Relaxed surfaces of Ag2HgSnTe4 (I-42m)

Miller indices refer to the conventional cell with roughly a = 6.6 Å, c = 13.0 Å. A slab's termination, or an adsorbate's site, needn't be the most stable one. Unless it was free, the lattice is the bulk crystal's, which may come from another functional.

A (001) slab (4 Ag, 2 Hg, 2 Sn and 8 Te atoms), relaxed in RPBE with the first 11 atoms held:
16
Lattice="6.6519 0 0 0 6.6519 0 0 0 27.6629" pbc="T T F"
Ag 0 3.326 7.207
Te 1.942 1.546 7.533
Te 4.71 5.106 7.533
Hg 0 0 9.177
Sn 3.326 3.326 9.303
Te 5.003 1.733 10.98
Te 1.649 4.919 10.98
Ag 3.326 0 12.454
Ag 0 3.326 12.709
Te 1.677 1.593 14.182
Te 4.975 5.059 14.182
Sn 0.001 0 15.857
Hg 3.322 3.333 15.988
Te 5.271 1.781 17.626
Te 1.383 4.875 17.632
Ag 3.327 0.004 17.949

A (101) slab (16 Ag, 8 Hg, 8 Sn and 32 Te atoms), relaxed in r2SCAN+rVV10:
64
Lattice="6.4325 0 0 0 14.3993 0 0 0 37.42" pbc="T T F"
Te 5.353 4.615 7.675
Te 1.876 12.158 8.043
Hg 0.021 13.935 8.713
Te 1.626 7.712 8.976
Ag 3.315 3.926 9.14
Te 4.358 1.033 9.414
Ag 0.557 10.146 9.422
Sn 6.383 5.739 9.923
Sn 3.291 12.949 10.353
Te 4.78 10.658 10.909
Te 1.466 3.595 10.982
Ag 2.904 8.569 11.2
Ag 6.337 1.303 11.361
Te 4.792 6.647 12.074
Te 1.487 13.682 12.345
Hg 3.286 4.448 13.01
Hg 6.363 11.379 13.197
Te 4.882 2.142 13.636
Te 1.673 9.232 13.633
Ag 6.399 7.123 14.241
Ag 3.15 0.157 14.389
Te 1.574 5.111 15.212
Te 4.671 12.35 15.212
Sn 0.004 2.892 15.827
Sn 3.192 10.059 15.829
Te 4.838 7.895 16.424
Te 1.545 0.692 16.56
Ag 3.213 5.873 17.311
Ag 6.39 12.942 17.283
Te 4.823 3.705 17.952
Te 1.603 10.846 17.976
Hg 3.204 1.505 18.731
Hg 6.42 8.6 18.689
Te 4.819 13.658 19.444
Te 1.607 6.4 19.468
Ag 6.429 4.232 20.109
Ag 3.174 11.562 20.137
Te 4.761 9.412 20.86
Te 1.622 2.21 20.996
Sn 6.408 0.045 21.591
Sn 3.22 7.213 21.592
Te 4.791 4.993 22.208
Te 1.455 12.154 22.208
Ag 6.366 9.948 23.031
Ag 3.182 2.982 23.179
Te 4.889 0.873 23.787
Te 1.666 7.962 23.784
Hg 3.146 13.125 24.223
Hg 0.069 5.657 24.41
Te 4.703 10.822 25.075
Te 1.576 3.458 25.346
Ag 3.121 8.801 26.059
Ag 6.121 1.536 26.22
Te 4.682 6.509 26.438
Te 1.563 13.846 26.511
Sn 0.074 11.555 27.067
Sn 3.167 4.365 27.497
Te 1.141 9.072 28.006
Ag 3.773 14.358 27.998
Ag 0.098 6.179 28.28
Te 4.842 2.393 28.444
Hg 3.237 10.569 28.707
Te 5.092 12.345 29.377
Te 2.137 5.489 29.745

A (323) slab (14 Ag, 7 Hg, 7 Sn and 28 Te atoms), relaxed in r2SCAN+rVV10 with the first 21 atoms held:
56
Lattice="12.0388 0 0 -5.1742 13.4375 0 0 0 25.7557" pbc="T T F"
Hg 1.709 11.452 10.907
Te 0.853 8.741 11.128
Ag -2.592 12.884 11.319
Te -3.464 10.276 11.467
Sn 10.32 0.878 11.731
Te 4.349 11.654 11.966
Ag 6.019 2.309 12.143
Te -0.057 13.154 12.362
Hg 1.718 3.741 12.554
Te 0.863 1.03 12.775
Ag 9.456 5.173 12.966
Te 8.584 2.564 13.115
Sn 5.155 6.604 13.378
Te 4.359 3.942 13.613
Ag 0.855 8.036 13.79
Te -0.048 5.442 14.01
Hg -3.446 9.467 14.202
Te 7.737 6.756 14.423
Ag 4.292 10.899 14.614
Te 3.419 8.29 14.763
Sn -0.009 12.33 15.026
Te -2.432 9.564 7.455
Te 6.929 10.39 7.598
Sn 3.504 3.059 7.891
Ag -0.727 11.62 8.002
Te 1.942 11.627 8.126
Hg -4.866 13.035 8.432
Te 2.95 0.358 8.707
Ag 7.5 0.762 8.71
Te 10.254 1.403 8.963
Te 5.997 2.904 9.415
Ag -0.784 3.873 9.438
Te 1.827 4.412 9.801
Hg 6.829 5.459 9.939
Sn -1.764 8.622 10.086
Te 9.584 5.889 10.241
Ag 2.646 6.917 10.264
Ag 6.084 10.356 10.252
Te 5.218 7.595 10.735
Te -0.808 9.634 15.241
Ag 0.936 0.26 15.48
Te 6.823 11.051 15.723
Hg 8.418 1.727 15.947
Te 2.518 12.387 16.159
Ag 4.179 3.084 16.261
Te 3.466 0.441 16.543
Sn -0.158 4.372 16.592
Te 11.128 1.74 16.914
Ag 7.614 6.022 17.118
Hg 3.683 6.72 17.078
Te 6.711 3.409 17.278
Ag -1.827 8.177 17.266
Sn 7.716 9.305 17.815
Te 2.336 4.48 17.869
Te -1.886 5.731 18.286
Te 5.811 7.485 18.702

A (312) slab (12 Ag, 6 Hg, 6 Sn and 24 Te atoms), relaxed in r2SCAN+rVV10 with the first 16 atoms held:
48
Lattice="7.8854 0 0 -2.6094 17.4251 0 0 0 24.6341" pbc="T T F"
Te 3.9 3.516 11.146
Te -1.348 12.269 11.079
Te 0.087 16.634 11.13
Te 5.289 7.976 11.164
Hg 0 0 11.615
Ag 1.319 4.356 11.615
Sn 2.638 8.713 11.615
Ag 3.957 13.069 11.615
Te 1.276 6.725 13.019
Te 0.028 2.432 13.104
Te 2.711 11.09 13.07
Te 3.914 15.397 13.086
Sn 5.262 3.169 13.555
Ag 6.581 7.525 13.555
Hg 0.014 11.882 13.555
Ag 1.333 16.238 13.555
Te 3.776 4.942 7.091
Te 5.652 11.191 7.182
Te -1.432 13.883 7.195
Te 2.765 2.362 7.359
Sn -0.166 2.756 7.407
Ag 4.588 15.482 8.285
Ag 1.992 6.462 8.43
Hg 3.218 11.085 8.483
Te 6.692 0.547 9.127
Te 1.404 9.065 9.107
Te 2.633 13.739 9.222
Te -0.09 4.9 9.303
Hg 5.045 5.614 9.545
Ag 3.979 1.199 9.622
Ag -1.36 9.925 9.586
Sn -0.052 14.234 9.71
Te 3.629 1.284 14.88
Te 5.119 5.567 14.93
Te -1.343 9.854 15.033
Te 0.056 14.327 15.005
Sn 5.253 14.907 15.506
Ag 3.866 10.729 15.645
Ag 0.856 2.261 15.735
Hg 2.104 6.233 15.722
Hg 5.844 0.586 16.156
Ag -0.667 4.802 16.31
Ag 1.73 13.04 16.662
Sn 0.719 10.496 16.913
Te 2.721 8.633 17.102
Te -2.326 17.219 17.111
Te 4.316 13.002 17.232
Te 1.579 4.209 17.505

A (213) slab (10 Ag, 5 Hg, 5 Sn and 20 Te atoms), relaxed in r2SCAN+rVV10 with the first 14 atoms held:
40
Lattice="7.8854 0 0 2.6237 14.1422 0 0 0 26.0726" pbc="T T F"
Te 5.234 12.939 11.021
Hg 5.262 3.413 11.382
Te 6.624 0.928 11.703
Ag 1.319 5.607 11.98
Te 2.565 3.169 12.278
Sn 5.262 7.801 12.577
Te 6.624 5.392 12.918
Ag 9.204 9.996 13.175
Te 2.61 7.574 13.411
Hg 5.262 12.19 13.772
Te 6.624 9.705 14.093
Ag 6.581 0.242 14.37
Te 2.565 11.946 14.668
Sn 2.638 2.436 14.967
Sn 7.682 4.218 7.226
Te 8.151 13.842 7.514
Te 0.968 1.721 7.932
Ag 3.654 1.566 7.974
Te 5.107 3.832 8.587
Ag 3.821 6.11 9.09
Te 1.142 5.93 9.219
Hg 7.963 8.399 9.628
Te 5.133 8.357 9.812
Sn 7.879 13.201 10.121
Ag 3.993 10.752 10.169
Te 9.2 10.716 10.483
Ag 1.303 1.322 10.614
Te 6.608 14.136 15.361
Ag 6.126 5.195 15.6
Te 7.772 2.486 15.674
Hg 2.298 6.646 16.152
Te 3.823 4.222 16.687
Ag 6.434 8.699 16.677
Sn 2.434 10.755 17.219
Hg 0.377 0.453 17.315
Te 7.745 6.411 17.387
Ag 6.045 12.52 17.48
Te 3.873 8.484 17.717
Te 7.768 10.577 18.245
Te 3.704 12.626 18.935

A (112) slab (6 Ag, 3 Hg, 3 Sn and 12 Te atoms), relaxed in r2SCAN+rVV10 with the first 8 atoms held:
24
Lattice="7.8854 0 0 0 9.097 0 0 0 22.7928" pbc="T T F"
Sn 5.262 0 10.916
Ag 1.319 2.274 10.916
Hg 5.262 4.548 10.916
Ag 1.319 6.823 10.916
Te 2.61 0 11.78
Te 2.565 4.548 11.843
Te 6.624 2.235 11.877
Te 6.624 6.862 11.877
Sn 7.85 4.548 6.531
Ag 3.946 2.342 7.846
Ag 3.946 6.755 7.846
Hg 0.209 0 7.91
Te 5.255 0 8.091
Te 1.296 2.497 8.123
Te 5.441 4.548 8.062
Te 1.296 6.6 8.123
Sn 2.614 4.548 14.646
Hg 2.539 0 14.726
Ag 6.532 2.293 14.666
Ag 6.532 6.804 14.666
Te 7.76 0 15.5
Te 7.86 4.548 15.536
Te 3.931 2.321 15.677
Te 3.931 6.776 15.677

A (321) slab (12 Ag, 6 Hg, 6 Sn and 24 Te atoms), relaxed in r2SCAN+rVV10 with the first 20 atoms held:
48
Lattice="7.8854 0 0 2.6523 19.1262 0 0 0 26.5193" pbc="T T F"
Te 2.666 9.987 11.161
Sn 7.9 10.827 11.367
Te 3.9 2.143 11.542
Ag 1.319 3.068 11.809
Te 7.972 13.534 12.03
Hg 5.276 14.436 12.251
Te 1.276 5.734 12.502
Ag 6.581 6.677 12.692
Te 5.304 17.205 12.929
Sn 2.652 18.045 13.134
Te 6.538 9.361 13.309
Ag 3.957 10.286 13.576
Te 7.958 1.626 13.797
Hg 5.262 2.527 14.018
Te 3.914 12.951 14.269
Ag 9.219 13.895 14.459
Te 5.289 5.297 14.696
Sn 2.638 6.136 14.901
Te 9.176 16.579 15.076
Ag 6.595 17.504 15.343
Te 3.433 4.202 7.456
Te 2.268 6.837 7.723
Ag 0.963 4.775 8.788
Te 6.972 10.11 8.88
Ag 7.725 7.402 9.002
Te 7.55 2.578 9.425
Sn 5.148 3.845 9.728
Ag 4.671 11.255 9.751
Te 4.203 13.901 9.757
Te 5.429 6.531 10.285
Hg 2.647 7.272 10.577
Te 9.479 17.673 10.632
Ag 9.848 14.99 10.704
Ag 7.111 18.603 11.462
Hg 8.389 10.152 15.238
Te 2.895 8.793 15.726
Te 3.892 1.071 15.993
Ag 1.225 2.007 16.325
Te 8.093 12.545 16.613
Sn 5.375 13.293 16.63
Te 0.983 4.857 16.811
Ag 6.043 4.128 17.035
Hg 3.268 17.293 16.987
Te 5.642 15.95 17.468
Hg 3.055 3.708 18.095
Te 0.166 0.491 18.38
Sn 5.172 0.43 18.55
Te 5.283 3.244 19.464

A (321) slab (18 Ag, 9 Hg, 9 Sn and 36 Te atoms), relaxed in r2SCAN+rVV10 with the first 20 atoms held:
72
Lattice="7.8854 0 0 2.6523 19.1262 0 0 0 31.8209" pbc="T T F"
Te 7.958 1.626 13.797
Hg 5.262 2.527 14.018
Te 3.914 12.951 14.269
Ag 9.219 13.895 14.459
Te 5.289 5.297 14.696
Sn 2.638 6.136 14.901
Te 9.176 16.579 15.076
Ag 6.595 17.504 15.343
Te 2.711 8.844 15.564
Hg 7.9 9.745 15.785
Te 3.9 1.043 16.036
Ag 1.319 1.986 16.227
Te 7.927 12.515 16.463
Sn 5.276 13.354 16.668
Te 1.276 4.67 16.844
Ag 6.581 5.595 17.11
Te 5.349 16.062 17.331
Hg 2.652 16.963 17.552
Te 6.538 8.261 17.803
Ag 3.957 9.204 17.994
Te 3.205 4.19 7.595
Te 2.08 6.818 7.912
Ag 0.677 4.716 8.847
Te 7.016 10.095 8.904
Ag 7.53 7.359 9.091
Te 7.176 2.473 9.189
Te 4.045 13.974 9.5
Ag 4.746 11.379 9.628
Sn 4.878 3.805 9.859
Te 5.385 6.44 10.488
Hg 2.681 7.373 10.705
Ag 9.745 14.998 10.667
Te 9.31 17.7 10.665
Te 2.82 10.101 11.157
Ag 0.771 3.029 11.445
Sn 8.013 10.85 11.353
Ag 6.994 18.752 11.562
Te 3.531 2.215 11.715
Te 7.893 13.549 12.03
Hg 5.041 14.357 12
Te 1.329 5.644 12.478
Ag 6.751 6.729 12.86
Te 5.277 17.115 12.928
Sn 2.637 18.029 13.094
Te 6.615 9.411 13.329
Ag 4.017 10.287 13.624
Te 7.949 0.583 18.243
Sn 5.282 1.423 18.422
Te 3.877 11.913 18.611
Ag 9.069 12.781 18.987
Te 5.403 4.13 19.136
Hg 2.681 4.903 19.314
Te 9.248 15.481 19.556
Ag 6.63 16.352 19.779
Te 2.615 7.772 20.002
Sn 7.857 8.713 20.189
Te 6.64 19.082 20.401
Hg 5.712 12.727 20.574
Ag 1.315 0.794 20.712
Te 8.079 11.319 21.117
Te 1.29 3.516 21.288
Ag 6.562 4.505 21.668
Te 5.448 15.09 21.935
Te 6.233 7.34 22.076
Sn 2.638 15.65 22.103
Hg 5.981 0.665 22.359
Ag 3.378 6.751 22.381
Te 3.056 18.379 22.816
Hg 8.32 6.277 23.406
Te 5.432 3.006 23.691
Sn 2.558 2.955 23.868
Te 2.651 5.775 24.778

A (215) slab (12 Ag, 6 Hg, 6 Sn and 24 Te atoms), relaxed in r2SCAN+rVV10 with the first 18 atoms held:
48
Lattice="12.0388 0 0 -3.4464 11.535 0 0 0 25.7099" pbc="T T F"
Te 8.62 6.984 10.833
Sn 1.728 2.3 11.039
Te -0.853 3.341 11.211
Ag 0.864 10.118 11.518
Te -1.671 11.155 11.809
Hg 3.446 6.401 11.998
Te 0.806 7.455 12.22
Ag 6.029 2.683 12.478
Te 3.464 3.65 12.752
Sn 5.165 10.501 12.958
Te 6.03 0.007 13.13
Ag 7.747 6.784 13.438
Te 5.212 7.822 13.728
Hg 10.33 3.067 13.917
Te 7.69 4.121 14.14
Ag -2.573 10.884 14.397
Te 10.348 0.317 14.671
Sn 0.009 7.167 14.877
Te -2.675 9.955 7.338
Te -0.168 6.238 7.693
Sn -0.318 8.901 8.033
Te 2.225 2.393 8.283
Ag 2.163 5.144 8.481
Sn 7.157 5.924 8.603
Te 1.66 10.585 8.805
Hg 4.823 2.362 8.946
Te 4.38 6.462 9.331
Ag 3.776 9.066 9.384
Te 7.132 3.25 9.906
Hg 8.674 9.686 10.065
Ag 9.333 1.694 10.172
Te 5.932 10.573 10.263
Ag -0.818 6.06 10.41
Te 9.441 8.211 15.096
Ag 2.807 2.945 15.344
Te 0.258 4.421 15.48
Hg 1.49 11.185 15.818
Ag 4.283 7.576 16.348
Te 2.371 0.531 16.362
Sn 6.659 3.674 16.722
Te 1.644 8.435 16.673
Ag 5.284 11.196 16.748
Te 4.161 4.824 16.816
Ag 10.327 4.628 17.186
Hg 7.783 7.532 17.311
Te 6.618 1.071 17.673
Te 5.701 8.975 18.225
Te 8.185 5.047 18.616

A (323) slab (14 Ag, 7 Hg, 7 Sn and 28 Te atoms), relaxed in r2SCAN+rVV10 with the first 22 atoms held:
56
Lattice="12.0388 0 0 -5.1742 13.4375 0 0 0 25.7403" pbc="T T F"
Te 0.853 8.741 10.716
Ag -2.592 12.884 10.907
Te -3.464 10.276 11.056
Sn 10.32 0.878 11.319
Te 4.349 11.654 11.554
Ag 6.019 2.309 11.731
Te -0.057 13.154 11.95
Hg 1.718 3.741 12.143
Te 0.863 1.03 12.363
Ag 9.456 5.173 12.554
Te 8.584 2.564 12.703
Sn 5.155 6.604 12.966
Te 4.359 3.942 13.201
Ag 0.855 8.036 13.378
Te -0.048 5.442 13.598
Hg -3.446 9.467 13.79
Te 7.737 6.756 14.011
Ag 4.292 10.899 14.202
Te 3.419 8.29 14.351
Sn -0.009 12.33 14.614
Te -0.806 9.668 14.849
Ag 0.864 0.324 15.026
Te 5.113 10.841 7.396
Sn 3.308 2.65 7.559
Te 2.457 11.676 7.63
Hg 6.871 12.897 8.035
Te -2.462 13.311 8.176
Ag 7.724 0.804 8.388
Te 10.308 1.695 8.666
Te 5.902 2.719 8.973
Ag -0.768 4.189 9.232
Sn -1.69 8.831 9.293
Te 1.907 4.365 9.393
Hg 6.887 5.239 9.522
Te 9.521 6.09 9.925
Ag 2.651 6.923 9.872
Ag 6.082 10.239 9.924
Te 5.277 7.465 10.301
Hg 1.707 11.499 10.404
Te 6.833 11.086 15.317
Hg 8.713 2.318 15.57
Te 2.56 12.592 15.631
Ag 4.305 3.075 15.83
Te 3.442 0.487 16.063
Sn 0.035 4.549 16.254
Te 11.26 1.915 16.616
Ag 7.709 6.19 16.734
Te 6.76 3.616 16.926
Hg 3.311 7.322 17.06
Ag -0.182 8.494 17.215
Ag 1.95 10.532 17.199
Te 2.556 4.595 17.38
Sn 7.924 9.303 17.376
Te -1.693 6.235 17.641
Te 5.914 7.634 18.267
Te 1.793 8.633 19.017

A (110) slab (6 Ag, 3 Hg, 3 Sn and 12 Te atoms), relaxed in r2SCAN+rVV10 with the first 8 atoms held:
24
Lattice="7.8854 0 0 -2.638 7.431 0 0 0 25.8103" pbc="T T F"
Te 6.523 0.962 11.748
Ag 3.943 0 11.788
Ag -1.319 3.716 11.788
Te 1.262 4.677 11.827
Hg 0 0 14.062
Te 2.696 0.928 14.062
Sn 2.624 3.716 14.062
Te 5.275 4.58 14.062
Te 1.355 4.611 6.909
Te 6.625 0.89 7.211
Ag -0.897 3.512 7.874
Ag 1.637 7.101 7.874
Hg 2.409 3.867 9.296
Sn 7.877 0.006 9.48
Te 2.612 0.966 9.571
Te 5.211 4.646 9.571
Te 1.267 4.674 16.299
Ag 3.945 0.047 16.379
Te 6.563 0.934 16.362
Ag 6.523 3.697 16.379
Hg 3.122 3.364 18.013
Sn 7.813 0.051 18.759
Te 2.707 0.725 18.751
Te 5.47 4.637 18.751
